Relaxed structures: amorphous SiO2/HfO2 with an oxide layer of 75% Lu and 25% Y

Each slab has the added oxide between SiO2 below and HfO2 above. Learned potentials melted, quenched and relaxed it. DFT then relaxed only its middle, for up to 12 steps.

A slab (Hf24Lu6O108Si24Y2), relaxed in r2SCAN:
164
Lattice="10.5 0 0 0 10.5 0 0 0 29" pbc="T T F"
O 7.549 8.555 5.083
O 10.416 8.448 5.219
O 9.002 6.321 5.264
O 5.518 10.246 5.427
O 6.22 2.295 5.614
Si 8.935 7.883 5.624
O 3.552 1.296 5.724
O 8.865 1.651 5.807
O 2.268 9.375 5.836
O 2.024 6.709 5.876
O 0.997 1.225 5.953
O 0.493 4.634 6.022
Si 5.123 1.172 6.104
O 8.237 4.099 6.074
Si 1.264 8.144 6.123
Si 6.49 9.203 6.162
Si 7.66 2.62 6.326
Si 9.44 5.14 6.292
Si 2.34 0.419 6.358
Si 1.809 5.321 6.743
Si 10.136 1.412 6.777
O 3.163 4.462 7.045
O 5.609 8.139 7.017
O 8.773 8.165 7.232
O 7.305 10.165 7.21
O 9.89 0.076 7.656
O 5.156 1.197 7.742
O 0.75 8.021 7.672
O 10.246 2.674 7.806
O 9.471 5.821 7.77
O 7.465 2.416 7.93
Si 8.641 9.618 7.934
O 2.434 0.303 7.968
O 1.423 5.681 8.296
O 5.323 3.706 8.442
Si 4.047 4.688 8.437
O 4.529 6.225 8.448
Si 0.167 6.698 8.468
Si 5.025 7.752 8.493
Si 6.013 2.256 8.639
O 3.753 8.69 8.909
Si 3.115 10.126 9.278
Si 10.092 2.576 9.451
O 8.303 9.706 9.477
O 6.115 8.098 9.651
O 3.243 4.245 9.758
O 1.165 2.455 9.861
O 10.181 7.139 9.924
O 6.57 1.6 10.015
O 4.222 0.547 10.115
O 9.604 3.97 10.114
O 9.17 1.429 10.173
Si 7.799 0.541 10.311
O 2.116 10.219 10.623
Si 2.181 3.441 10.652
Si 6.63 8.539 11.162
Si 3.191 0.752 11.393
Si 9.472 7.156 11.387
O 7.937 7.608 11.408
O 1.321 4.562 11.452
O 7.12 10.121 11.485
O 2.976 2.356 11.574
Si 10.185 4.284 11.62
O 9.505 5.678 12.047
O 5.441 8.266 12.204
O 10.372 8.131 12.311
O 10.037 3.076 12.631
O 3.532 0.316 12.92
Lu 4.049 8.776 13.596
O 2.083 7.939 13.815
Si 0.449 8.072 13.819
O 2.335 3.489 14.01
O 0.049 6.658 14.54
Lu 3.634 2.036 14.598
Y 0.227 2.666 14.591
Y 2.206 5.614 14.63
O 10.302 9.349 14.601
O 4.372 6.163 14.791
O 8.913 3.894 15.033
O 5.622 3.102 15.111
O 4.776 10.012 15.162
O 9.083 1.257 15.489
O 1.988 1.362 15.859
Hf 7.603 2.739 15.881
O 0.727 4.464 15.914
Hf 5.07 4.876 16.034
Lu 9.484 5.7 16.076
O 7.142 8.875 16.112
Hf 9.147 9.784 16.127
Si 5.9 9.978 16.269
O 6.701 0.864 16.478
O 3.361 4 16.517
O 7.113 4.777 16.565
O 2.287 6.467 16.935
O 10.015 8.097 16.959
Hf 1.523 0.959 17.704
Hf 1.761 4.506 17.66
O 10.139 0.107 17.763
O 5.279 9.673 17.788
O 8.192 2.797 17.936
O 5.293 5.974 17.967
Hf 1.252 7.762 17.998
O 2.166 9.546 18.009
O 0.676 2.8 18.132
O 0.142 5.803 18.085
O 5.606 2.887 18.247
Lu 6.623 7.88 18.183
Hf 6.937 4.469 18.616
O 8 6.342 18.575
Lu 6.852 0.981 18.674
O 7.896 9.466 18.741
O 3.094 1.324 18.948
O 3.097 4.449 19.305
O 2.794 7.574 19.52
Lu 3.869 9.661 19.508
Hf 9.701 2.702 19.621
Hf 4.257 2.746 19.691
Hf 4.178 6.194 19.707
Hf 9.57 9.955 19.675
Hf 9.581 5.98 19.762
O 10.488 7.971 19.907
O 8.438 1.132 20.027
O 8.377 4.294 19.993
O 5.466 7.884 20.036
O 0.452 0.959 20.133
O 5.377 0.961 20.185
O 0.355 4.423 20.229
O 5.57 4.535 20.217
O 4.367 2.713 21.813
O 9.619 2.716 21.803
O 4.368 6.21 21.812
O 9.62 6.208 21.802
O 4.372 9.709 21.811
O 9.623 9.708 21.802
O 1.647 2.704 22.004
O 6.894 2.708 22.008
O 1.647 6.204 22.007
O 6.896 6.207 22.008
O 1.649 9.705 22.001
O 6.897 9.707 22.003
Hf 0.537 0.954 22.287
Hf 5.784 0.957 22.296
Hf 0.533 4.455 22.29
Hf 5.782 4.458 22.298
Hf 0.536 7.953 22.287
Hf 5.785 7.958 22.296
Hf 3.117 2.703 23.397
Hf 8.372 2.708 23.39
Hf 3.119 6.203 23.397
Hf 8.373 6.206 23.391
Hf 3.119 9.703 23.394
Hf 8.373 9.706 23.388
O 1.972 0.952 23.818
O 4.415 0.957 23.768
O 7.227 0.956 23.818
O 9.667 0.96 23.756
O 1.971 4.452 23.82
O 4.412 4.458 23.771
O 7.225 4.457 23.821
O 9.665 4.46 23.764
O 1.972 7.955 23.818
O 4.415 7.956 23.767
O 7.226 7.959 23.819
O 9.667 7.956 23.759

A slab (Hf24Lu6O108Si24Y2), relaxed in r2SCAN:
164
Lattice="10.5 0 0 0 10.5 0 0 0 29" pbc="T T F"
O 5.884 4.93 5.209
O 6.747 2.186 5.296
O 7.482 9.965 5.362
O 4.007 6.961 5.494
O 6.456 7.503 5.508
O 4.28 2.982 5.659
O 2.08 8.963 5.702
O 2.395 1.121 5.778
O 1.597 6.34 5.831
Si 5.82 3.424 5.865
O 1.711 3.65 5.862
Si 5.43 6.338 5.937
Si 7.099 0.85 6.162
Si 2.645 7.499 6.184
O 8.898 7.745 6.22
Si 7.484 8.54 6.174
Si 2.865 2.581 6.299
O 9.919 5.189 6.281
Si 1.023 4.974 6.473
Si 1.762 10.338 6.532
O 0.201 0.15 6.862
O 5.765 0.5 7.062
Si 9.241 6.435 7.11
O 8.332 1.097 7.182
O 6.34 3.605 7.406
O 5.428 6.012 7.552
O 7.07 8.876 7.722
O 7.943 5.783 7.802
O 2.886 7.628 7.788
O 3.097 2.569 7.898
Si 9.657 0.679 7.992
O 2.472 10.2 7.976
O 1.308 4.886 8.075
Si 6.574 5.019 8.189
O 10.321 6.966 8.232
Si 6.027 9.979 8.312
Si 3.154 8.936 8.71
O 10.076 2.051 8.787
O 4.735 9.194 8.84
Si 0.496 5.71 9.235
O 9.491 10.223 9.307
Si 3.17 2.608 9.502
O 6.603 0.306 9.585
O 6.475 4.94 9.774
O 4.313 1.516 9.889
Si 0.154 2.693 10.106
O 10.373 4.318 10.069
O 1.733 2.288 10.173
O 2.643 8.829 10.208
O 3.619 3.958 10.296
O 1.062 6.525 10.459
Si 5.776 1.272 10.571
Si 9.64 0.09 10.918
O 6.618 2.612 10.878
O 9.936 1.71 11.213
Si 6.59 4.205 11.203
O 0.483 9.778 11.425
Si 1.965 9.244 11.575
O 8.453 10.042 11.817
Si 3.753 4.044 11.942
O 7.932 4.747 11.936
O 5.399 0.583 12.005
O 5.304 4.546 12.146
O 2.827 10.422 12.374
Lu 0.975 6.184 12.478
O 3.657 2.513 12.589
O 2.644 4.913 12.656
O 2.171 8.042 12.662
Si 4.033 0.974 12.784
Si 8.526 4.571 13.453
O 10.158 4.71 13.607
O 10.061 7.539 13.637
O 8.28 2.96 13.692
Lu 8.591 9.06 13.652
O 4.186 0.468 14.323
O 9.555 0.5 14.34
Lu 3.12 9.026 14.309
O 7.72 5.565 14.436
O 6.481 8.787 14.368
Si 8.654 1.826 14.734
Lu 6.489 6.937 15.381
Lu 0.738 3.951 15.452
O 1.839 5.771 15.544
O 1.386 9.301 15.453
O 7.338 1.423 15.553
Y 0.057 7.21 15.683
Y 5.786 10.392 15.701
O 1.872 1.993 15.8
Hf 0.531 0.563 15.911
O 9.685 2.387 15.911
O 4.668 6.092 15.871
O 8.71 8.6 15.918
O 4.186 8.771 16.139
O 9.719 5.109 16.497
Hf 3.279 5.561 17.033
O 4.309 3.707 17.407
O 9.688 0.176 17.457
O 4.329 0.534 17.508
O 1.74 3.892 17.571
O 7.098 7.2 17.573
O 6.976 0.024 17.697
O 1.747 0.298 17.715
Lu 8.203 1.934 17.675
O 7.239 3.916 17.724
O 2.188 7.362 17.715
Hf 3.069 2.176 17.832
Hf 3.128 9.213 17.774
Hf 8.481 5.564 17.946
O 9.784 7.322 17.867
Hf 8.503 8.993 17.92
O 4.62 5.79 18.809
O 9.933 2.223 19.007
Hf 5.681 3.918 19.041
O 4.642 8.956 19.067
Hf 5.687 0.412 19.224
Hf 0.411 0.378 19.256
Hf 0.66 3.866 19.28
Hf 0.768 7.332 19.257
Hf 5.872 7.297 19.268
O 4.573 2.169 19.366
O 9.78 5.292 19.383
O 9.893 9.159 19.47
O 7.078 1.96 19.594
O 1.932 2.095 19.628
O 1.833 5.59 19.731
O 7.063 5.59 19.703
O 7.178 8.957 19.677
O 1.918 9.084 19.657
O 0.728 0.322 21.329
O 5.979 0.32 21.331
O 0.724 3.81 21.339
O 5.975 3.809 21.333
O 0.726 7.308 21.328
O 5.977 7.31 21.326
O 3.253 0.313 21.52
O 8.503 0.316 21.527
O 3.249 3.809 21.533
O 8.5 3.813 21.536
O 3.249 7.306 21.517
O 8.5 7.314 21.524
Hf 2.133 2.06 21.819
Hf 7.385 2.063 21.821
Hf 2.132 5.557 21.818
Hf 7.385 5.562 21.815
Hf 2.137 9.06 21.806
Hf 7.387 9.064 21.814
Hf 4.719 0.309 22.91
Hf 9.972 0.314 22.913
Hf 4.72 3.807 22.916
Hf 9.968 3.812 22.922
Hf 4.717 7.307 22.905
Hf 9.969 7.313 22.911
O 0.76 2.059 23.292
O 3.569 2.055 23.345
O 6.008 2.061 23.29
O 8.821 2.062 23.349
O 0.759 5.564 23.29
O 3.57 5.562 23.341
O 6.008 5.561 23.282
O 8.819 5.568 23.343
O 0.76 9.064 23.273
O 3.57 9.057 23.331
O 6.008 9.061 23.277
O 8.821 9.063 23.342

A slab (Hf24Lu6O108Si24Y2), relaxed in r2SCAN:
164
Lattice="10.5 0 0 0 10.5 0 0 0 29" pbc="T T F"
O 0.84 8.941 5.141
O 9.098 7.178 5.384
O 3.725 9.862 5.405
O 5.346 7.885 5.46
O 8.989 4.465 5.646
O 6.382 10.398 5.595
O 1.665 0.791 5.708
O 8.192 1.866 5.801
O 4.191 5.452 5.837
Si 2.143 9.735 5.846
O 2.261 3.598 5.873
O 6.791 5.821 5.861
Si 9.937 8.491 5.92
Si 5.168 9.394 6.028
O 8.937 9.77 6.01
Si 8.383 5.905 6.13
Si 7.77 0.373 6.309
Si 5.375 6.476 6.259
Si 1.586 2.216 6.471
Si 9.028 3.075 6.498
O 0.037 2.566 6.676
Si 2.922 4.879 6.665
O 1.899 6.135 6.904
O 2.336 8.826 7.207
O 10.449 7.977 7.375
Si 1.474 7.513 7.683
O 5.347 9.317 7.657
O 8.534 5.994 7.756
O 7.542 0.557 7.905
O 2.355 1.893 7.857
O 5.153 6.781 7.856
O 8.458 3.424 7.996
O 3.437 4.273 8.095
Si 5.214 8.133 8.771
Si 2.932 2.97 8.91
Si 8.52 4.809 8.866
Si 7.129 10.173 9.243
O 1.602 7.266 9.269
O 6.707 8.553 9.406
O 5.719 0.374 9.501
O 4.196 2.442 9.751
O 7.088 4.897 9.759
O 4.003 8.161 9.765
O 1.799 3.295 10.05
O 9.62 5.04 10.043
O 8.326 10.478 10.278
Si 2.783 7.278 10.361
Si 4.834 1.178 10.513
O 10.49 1.538 10.682
O 3.21 5.876 10.899
O 3.578 0.224 10.963
Si 9.598 0.267 11.238
Si 0.955 2.668 11.282
Si 6.655 5.028 11.338
O 0.008 9.495 11.461
O 2.371 8.326 11.597
O 5.833 1.462 11.711
Si 9.506 4.947 11.691
O 6.461 6.622 11.716
Si 3.448 9.507 11.996
O 0.167 3.875 12.061
O 5.479 4.209 12.083
O 8.012 4.327 12.075
O 4.85 8.777 12.286
O 1.99 2.184 12.475
O 9.566 6.342 12.521
O 9.019 0.912 12.655
Lu 3.327 5.008 12.783
Si 5.681 7.498 12.857
Lu 0.452 7.977 12.859
Y 6.515 2.449 13.265
O 2.801 10.21 13.328
O 1.722 6.254 13.453
Si 2.769 1.327 13.63
O 4.647 6.499 13.629
O 4.23 2.051 13.815
O 9.259 9.038 13.844
O 6.671 8.144 13.943
Si 8.83 0.098 14.074
O 7.268 0.499 14.422
Lu 8.438 7.04 14.561
O 7.001 5.51 14.811
O 3.387 4.649 15.033
O 2.108 1.449 15.121
O 9.699 0.687 15.293
Lu 1.417 5.598 15.469
Hf 5.243 5.743 15.532
O 10.444 7.168 15.543
Y 6.319 9.475 15.741
Lu 3.872 2.629 15.894
O 0.14 4.093 16.054
O 4.919 0.642 16.344
O 5.101 7.638 16.308
O 5.409 3.954 16.448
O 8.213 8.359 16.431
Lu 0.691 0.799 16.612
Hf 9.845 7.806 17.387
O 0.764 9.371 17.734
O 1.355 5.828 17.77
O 9.228 5.937 17.908
O 0.972 2.395 17.996
Hf 10.494 4.292 17.992
O 3.981 5.813 18.029
O 3.777 2.505 18.053
O 6.458 5.877 18.068
O 6.097 9.438 18.099
O 6.36 2.372 18.238
Hf 5.057 0.786 18.307
Hf 5.133 7.503 18.331
Hf 5.127 4.141 18.515
O 3.312 0.329 19.148
O 8.638 0.571 19.096
O 8.839 3.887 19.212
O 8.766 7.932 19.243
O 3.416 7.956 19.242
Hf 7.86 5.894 19.448
Hf 2.273 2.377 19.541
Hf 2.433 5.939 19.485
Hf 1.879 9.377 19.53
Hf 7.746 2.276 19.622
Hf 7.568 9.465 19.597
O 1.057 4.206 19.917
O 3.557 4.151 19.859
O 1.05 7.561 20.048
O 6.334 7.604 20.026
O 6.229 0.63 20.099
O 1.05 0.68 20.112
O 6.448 4.216 20.073
O 2.245 2.394 21.683
O 7.494 2.405 21.675
O 2.247 5.9 21.682
O 7.497 5.891 21.675
O 2.244 9.396 21.683
O 7.492 9.393 21.674
O 4.968 2.399 21.87
O 10.22 2.399 21.869
O 4.971 5.897 21.868
O 10.223 5.899 21.874
O 4.966 9.399 21.87
O 10.217 9.399 21.869
Hf 0.837 0.648 22.165
Hf 6.083 0.648 22.158
Hf 0.84 4.148 22.166
Hf 6.091 4.148 22.16
Hf 0.839 7.649 22.167
Hf 6.086 7.648 22.157
Hf 3.505 2.396 23.265
Hf 8.752 2.397 23.259
Hf 3.507 5.896 23.263
Hf 8.752 5.895 23.261
Hf 3.502 9.396 23.266
Hf 8.75 9.396 23.258
O 2.211 0.646 23.637
O 7.46 0.649 23.623
O 2.216 4.149 23.635
O 7.463 4.15 23.636
O 2.213 7.649 23.639
O 7.462 7.645 23.627
O 4.653 0.648 23.69
O 9.9 0.647 23.687
O 4.658 4.147 23.688
O 9.905 4.146 23.689
O 4.656 7.646 23.687
O 9.902 7.649 23.691

A slab (Hf24Lu6O108Si24Y2), relaxed in r2SCAN:
164
Lattice="10.5 0 0 0 10.5 0 0 0 29" pbc="T T F"
O 9.739 0.756 5.125
O 1.187 9.284 5.255
O 8.251 6.157 5.537
O 9.006 8.667 5.453
O 8.738 3.546 5.552
Si 10.173 9.781 5.711
O 2.245 6.961 5.912
O 3.973 8.956 5.854
O 6.047 0.08 5.97
Si 9.345 2.083 6.036
O 5.645 2.652 6.062
O 3.972 4.904 6.061
O 6.487 8.022 6.123
Si 2.411 8.58 6.127
Si 8.047 7.609 6.25
Si 8.325 4.835 6.474
Si 5.438 9.182 6.529
O 3.032 2.526 6.58
O 0.265 2.458 6.702
Si 4.377 3.445 6.693
Si 6.451 1.424 6.774
Si 2.793 5.747 6.84
O 8.058 1.578 6.896
Si 1.647 2.975 7.334
O 1.712 4.614 7.312
O 6.914 4.845 7.32
O 10.213 9.863 7.332
O 9.506 5.06 7.586
O 2.159 9.079 7.663
O 8.411 7.379 7.859
O 3.34 6.514 8.153
O 5.422 9.258 8.173
O 5.941 1.275 8.307
O 4.755 3.789 8.254
O 0.404 7.352 8.256
Si 0.667 8.96 8.276
Si 9.608 6.411 8.485
Si 6.05 4.673 8.701
O 1.731 2.239 8.763
O 5.659 6.153 9.177
Si 5.756 10.447 9.21
Si 4.17 6.579 9.532
O 0.249 9.502 9.736
O 6.91 4.017 9.858
O 9.567 5.993 10.035
O 7.118 10.069 10.024
Si 1.088 2.522 10.265
O 10.046 2.882 10.307
O 4.429 7.943 10.343
O 4.592 0.027 10.357
O 3.434 5.591 10.553
O 2.34 9.154 11.012
Si 1.024 10.069 11.027
O 1.345 1.109 11.053
O 1.945 3.602 11.139
Lu 8.581 4.152 11.067
Si 3.939 9.241 11.111
O 8.279 8.073 11.413
Si 7.723 9.51 11.389
Si 2.635 4.914 11.761
Y 10.187 7.074 11.821
O 0.043 9.545 12.242
O 1.639 5.963 12.518
O 7.389 3.225 12.595
O 7.72 10.488 12.586
O 4.317 9.197 12.695
O 9.355 5.451 12.774
O 3.667 4.58 12.991
O 2.038 10.211 13.507
Lu 5.687 3.999 13.551
Si 0.44 10.107 13.785
Y 8.021 1.653 13.923
O 10.28 1.052 14.015
Si 3.309 9.307 13.969
O 6.948 5.488 14.309
O 7.205 8.166 14.523
Lu 2.58 5.801 14.615
O 2.707 7.929 14.554
O 6.028 2.248 14.741
Lu 9.204 5.197 14.825
O 10.428 8.935 14.793
O 9.12 3.178 15.141
Si 6.715 6.82 15.202
O 3.963 10.168 15.177
O 0.558 6.155 15.639
O 4.508 4.366 15.678
O 5.256 6.87 15.849
Lu 8.487 9.009 15.933
O 1.485 0.497 15.983
Hf 0.006 1.972 15.994
O 8.584 0.618 16.057
O 1.14 3.587 16.242
Si 3.033 0.287 16.368
O 7.951 6.511 16.37
Hf 5.362 2.66 16.482
Lu 1.26 8.187 16.521
O 2.745 6.465 16.807
O 3.76 1.611 16.889
Hf 4.565 5.689 17.321
O 2.916 9.616 17.536
Hf 1.196 5.142 17.554
O 9.916 9.247 17.647
O 7.096 9.347 17.663
O 6.599 1.661 17.778
O 6.206 4.194 17.761
O 9.611 4.657 17.942
O 9.937 1.837 17.951
O 3.097 4.381 18.032
Hf 8.266 0.537 18.172
Hf 7.788 5.615 18.295
O 0.676 7.021 18.371
O 5.918 6.71 18.553
O 1.973 1.499 19.186
O 8.368 7.16 19.349
Hf 9.744 3.185 19.438
Hf 10.105 8.345 19.415
Hf 6.569 8.462 19.37
Hf 3.032 10.381 19.417
O 4.559 1.668 19.594
Hf 6.275 2.79 19.553
Hf 3.055 3.101 19.552
O 8.162 1.849 19.76
O 1.113 4.131 19.757
O 8.037 4.344 19.918
O 4.861 9.473 19.904
O 8.311 9.656 19.905
O 4.821 4.211 20.033
O 1.276 9.486 19.972
O 3 3.065 21.61
O 6.488 3.062 21.613
O 9.975 3.064 21.607
O 3.01 8.317 21.603
O 6.5 8.314 21.608
O 9.99 8.315 21.605
O 2.995 0.344 21.796
O 6.494 0.344 21.805
O 9.991 0.343 21.798
O 2.998 5.591 21.806
O 6.494 5.593 21.811
O 9.992 5.59 21.805
Hf 1.243 4.484 22.09
Hf 4.745 4.479 22.099
Hf 8.24 4.478 22.096
Hf 1.244 9.733 22.083
Hf 4.746 9.729 22.086
Hf 8.242 9.729 22.089
Hf 2.992 1.815 23.191
Hf 6.49 1.816 23.198
Hf 9.987 1.816 23.19
Hf 3.001 7.07 23.19
Hf 6.498 7.069 23.197
Hf 9.996 7.067 23.191
O 1.241 0.675 23.608
O 4.737 0.669 23.614
O 8.242 0.669 23.616
O 1.234 3.114 23.557
O 4.739 3.112 23.575
O 8.233 3.113 23.574
O 1.247 5.928 23.614
O 4.745 5.924 23.622
O 8.249 5.922 23.62
O 1.251 8.367 23.554
O 4.751 8.366 23.566
O 8.246 8.365 23.568

A slab (Hf24Lu6O108Si24Y2), relaxed in r2SCAN:
164
Lattice="10.5 0 0 0 10.5 0 0 0 29" pbc="T T F"
O 0.157 7.94 5.325
O 8.508 2.124 5.357
O 2.84 7.321 5.407
O 8 7.351 5.368
O 0.565 1.267 5.512
O 2.162 9.77 5.521
O 5.884 2.443 5.597
O 5.411 6.386 5.572
O 3.276 1.653 5.728
O 7.429 4.682 5.725
O 9.048 9.944 5.723
Si 1.643 8.293 5.904
Si 9.534 1 5.99
Si 7.337 3.072 6.031
Si 6.974 6.236 6.044
Si 9.2 8.319 5.974
Si 1.981 0.748 6.137
Si 3.934 6.487 6.266
Si 4.66 1.943 6.546
O 3.195 5.057 6.492
O 4.979 0.571 7.362
O 1.437 8.235 7.501
O 9.583 1.3 7.593
O 7.467 2.858 7.639
O 4.41 3.12 7.636
O 7.012 6.582 7.645
O 9.196 7.953 7.577
O 4.149 7.168 7.708
O 1.915 0.639 7.782
Si 3.121 4.091 7.779
O 1.792 3.168 7.911
O 7.395 0.229 8.209
Si 8.22 1.629 8.397
Si 5.835 0.018 8.615
Si 8.152 7.243 8.605
O 5.756 8.921 8.717
Si 1.863 1.843 8.874
Si 4.478 8.048 8.986
Si 1.779 8.351 9.064
O 3.254 4.847 9.204
O 3.238 9.047 9.259
O 8.756 5.961 9.406
O 0.658 9.233 9.749
O 3.168 1.967 9.793
O 7.971 8.373 9.787
O 8.397 2.002 9.917
O 1.915 6.931 9.904
O 5.402 0.665 10.027
O 0.699 1.387 9.983
O 4.557 6.976 10.197
O 5.477 3.323 10.304
Si 3.224 6.03 10.27
Si 4.607 2 10.524
Si 0.608 10.444 10.824
Si 8.627 5.892 11.006
Si 8.575 8.758 11.254
O 9.568 10.082 11.394
O 9.466 4.674 11.662
O 7.141 5.702 11.679
O 9.219 7.297 11.698
Lu 8.934 2.611 11.77
O 3.356 5.425 11.803
O 1.773 10.41 11.915
O 4.365 2.006 12.152
Lu 5.645 4.111 12.154
O 7.343 9.097 12.269
O 10.45 2.051 13.122
O 7.396 3.366 13.059
O 4.701 7.234 13.225
Lu 3.115 0.717 13.312
Si 3.571 6.111 13.309
Lu 8.365 5.239 13.627
O 2.187 6.821 13.742
Hf 6.16 8.493 13.686
O 4.228 4.813 14.132
O 10.396 5.64 14.227
O 4.703 9.961 14.239
O 10.382 8.349 14.318
O 7.287 6.988 14.408
Si 0.751 6.992 14.485
Si 0.053 1.468 14.591
O 1.369 0.457 14.812
O 3.41 2.159 15.096
O 9.214 0.745 15.217
O 7.017 9.443 15.411
Hf 9.091 9.233 15.569
O 0.562 2.649 15.692
O 8.331 4.588 15.739
O 5.839 1.946 16.03
Hf 4.35 3.811 16
Hf 5.334 0.048 16.089
O 1.08 6.832 16.092
Y 10.477 4.729 16.275
Hf 2.128 1.428 16.478
Y 7.213 6.393 16.505
O 3.552 5.609 16.679
O 9.051 7.565 16.769
O 3.444 10.435 17.032
Lu 7.577 2.798 17.076
O 5.991 4.539 17.075
O 5.259 7.728 17.057
O 10.249 9.662 17.248
O 2.995 3.101 17.431
Si 3.93 6.861 17.618
O 9.511 3.515 17.82
Hf 0.525 7.802 17.763
O 2.683 7.922 17.946
O 6.004 10.064 18.008
O 0.014 6.053 18.485
O 1.571 1.072 18.554
O 8.079 1.211 18.648
O 6.076 2.7 18.697
O 7.173 6.446 18.769
O 4.634 6.415 19.04
Hf 6.116 8.155 19.038
Hf 2.84 9.9 19.026
Hf 5.97 4.729 19.246
Lu 9.598 10.432 19.213
Hf 2.737 2.663 19.39
Hf 9.728 4.552 19.428
Hf 6.203 0.918 19.476
O 4.045 1.09 19.524
O 0.944 9.054 19.601
O 7.773 9.174 19.815
O 0.934 3.582 19.881
O 4.226 3.877 19.919
O 7.832 4.063 19.913
O 4.451 8.991 19.881
O 2.621 5.162 21.491
O 6.118 5.169 21.489
O 9.619 5.163 21.486
O 2.622 10.411 21.49
O 6.119 10.418 21.487
O 9.616 10.414 21.487
O 2.619 2.633 21.683
O 6.118 2.641 21.681
O 9.62 2.636 21.683
O 2.618 7.883 21.684
O 6.119 7.891 21.687
O 9.619 7.886 21.678
Hf 0.87 3.75 21.972
Hf 4.368 3.754 21.972
Hf 7.869 3.755 21.97
Hf 0.869 9 21.969
Hf 4.367 9.003 21.974
Hf 7.869 9.005 21.97
Hf 2.618 1.164 23.074
Hf 6.118 1.168 23.071
Hf 9.617 1.165 23.072
Hf 2.618 6.414 23.076
Hf 6.118 6.417 23.075
Hf 9.618 6.416 23.07
O 0.868 5.12 23.444
O 4.37 5.122 23.447
O 7.869 5.122 23.444
O 0.867 10.37 23.441
O 4.37 10.372 23.447
O 7.869 10.373 23.445
O 0.868 2.312 23.502
O 4.368 2.313 23.498
O 7.867 2.315 23.496
O 0.866 7.563 23.498
O 4.366 7.563 23.502
O 7.871 7.565 23.497

A slab (Hf24Lu6O108Si24Y2), relaxed in r2SCAN:
164
Lattice="10.5 0 0 0 10.5 0 0 0 29" pbc="T T F"
O 2.934 7.616 5.059
O 2.021 5.082 5.212
O 2.283 10.496 5.427
O 10.009 3.853 5.577
O 4.697 5.555 5.617
Si 3.159 6.142 5.742
O 1.854 2.555 5.832
O 7.084 4.106 5.833
Si 2.674 8.983 5.941
Si 1.091 3.98 6.011
O 6.705 0.15 6.191
Si 2.622 1.268 6.41
O 4.266 1.364 6.398
Si 8.585 3.684 6.424
O 9.384 10.019 6.387
Si 6.032 5.204 6.507
O 4.204 9.258 6.518
Si 5.177 0.056 6.797
O 8.49 2.088 6.768
O 6.965 6.523 6.76
O 1.292 8.655 6.772
Si 8.154 0.487 6.918
O 9.471 7.399 6.99
Si 10.236 8.835 7.183
O 2.877 6.383 7.33
O 1.141 4.42 7.577
O 8.774 4.814 7.604
Si 8.352 6.4 7.623
O 2.164 1.002 7.97
O 5.543 4.683 7.98
Si 2.068 5.465 8.393
O 5.476 10.496 8.36
O 8.065 0.122 8.496
O 3.78 2.811 8.773
O 10.206 9.215 8.764
O 0.925 6.559 9.062
O 7.862 6.763 9.12
Si 4.605 4.146 9.174
Si 2.741 1.673 9.342
O 3.197 5.058 9.493
O 7.753 2.63 9.579
Si 7.984 1.075 9.816
Si 0.373 7.967 9.799
Si 5.207 0.034 9.933
O 1.396 2.139 10.113
O 3.783 0.797 10.249
O 4.916 9.018 10.371
O 6.608 0.542 10.613
O 9.425 0.953 10.618
O 5.348 4.162 10.596
Si 8.114 7.045 10.664
O 9.549 7.805 10.777
O 1.611 8.252 10.835
Si 0.163 1.858 11.208
Lu 7.906 3.738 11.341
O 6.843 7.728 11.491
O 8.314 5.771 11.626
O 4.008 7.061 11.696
Si 5.249 8.202 11.704
O 10.063 3.277 11.767
Lu 3.714 4.638 11.96
Si 2.337 7.358 12.019
O 1.842 5.81 12.125
O 0.925 1.026 12.379
O 2.572 3.038 12.684
O 5.108 9.013 13.062
O 7.292 3.417 13.274
Si 1.988 1.708 13.42
O 2.224 8.135 13.42
O 8.675 1.154 13.543
Lu 8.309 7.084 13.56
Y 0.639 4.466 13.664
O 4.492 4.916 13.861
O 2.895 0.539 14.091
O 8.627 9.024 14.085
Si 7.701 2.208 14.359
O 10.016 6.197 14.351
Hf 3.667 9.147 14.49
Si 9.072 10.451 14.641
O 1.207 2.357 14.718
O 6.749 6.513 14.731
O 6.171 1.966 14.934
O 2.04 5.586 15.006
Si 3.652 5.656 15.049
O 4.154 7.189 15.18
O 0.066 10.27 15.241
Lu 6.272 4.316 15.283
O 8.411 3.211 15.481
O 8.212 0.714 15.831
Y 0.763 7.419 15.786
O 2.234 9.227 16.037
Hf 1.597 0.785 16.181
O 4.816 9.292 16.177
O 4.273 4.906 16.355
Hf 6.151 7.437 16.442
Lu 6.059 0.573 16.604
O 3.665 1.38 16.742
O 7.307 9.036 16.713
O 6.976 5.421 16.949
Hf 8.786 2.179 17.32
O 0.421 1.734 17.474
O 2.097 7.145 17.616
O 9.704 7.204 17.572
O 6.902 2.07 17.832
O 2.091 3.952 17.889
O 9.569 4.008 17.908
Hf 3.323 9.026 17.889
O 4.702 7.214 17.977
Hf 3.41 5.54 18.204
O 2.029 0.034 18.258
O 9.043 0.384 18.325
Hf 8.413 5.599 18.319
Hf 3.362 2.404 18.394
Hf 8.548 8.977 18.381
O 7.24 7.33 18.502
O 4.6 4.043 18.901
O 5.056 9.785 18.857
Hf 0.55 3.86 19.434
O 10.341 9.078 19.404
Hf 0.323 0.548 19.475
Lu 0.828 7.255 19.467
Hf 5.72 7.885 19.686
O 1.838 2.2 19.8
O 2.179 5.488 19.805
O 2.919 8.478 19.843
O 9.914 5.587 19.939
O 4.332 1.73 19.982
O 9.756 2.278 20.04
O 7.385 4.92 19.956
O 7.319 9.473 19.972
Hf 5.67 0.375 20.708
Hf 5.657 4.129 20.677
O 4.767 6.176 20.651
O 6.603 2.372 21.006
O 7.145 7.298 21.176
O 1.61 0.129 21.378
O 5.137 8.82 21.379
O 9.621 0.104 21.501
O 1.245 3.984 21.503
O 1.464 7.244 21.517
Hf 2.822 1.992 21.64
Hf 8.427 1.849 21.792
O 3.87 3.811 21.792
Hf 2.764 5.605 21.817
Hf 8.46 5.672 21.757
O 9.507 7.462 21.755
Hf 3.053 9.029 21.826
O 9.116 3.768 21.996
O 4.048 0.453 22.064
O 7.12 0.265 22.16
Hf 8.123 8.972 22.163
O 6.551 5.185 22.537
Hf 5.678 7.049 22.616
O 3.682 7.196 22.878
Hf 0.428 0.202 23.09
Hf 0.253 3.817 23.197
Hf 0.367 7.355 23.216
O 1.641 2.034 23.302
O 9.636 1.852 23.484
O 1.633 5.46 23.526
O 9.657 5.643 23.537
O 1.722 9.08 23.456
O 6.953 8.175 23.567
O 9.694 9.112 23.641
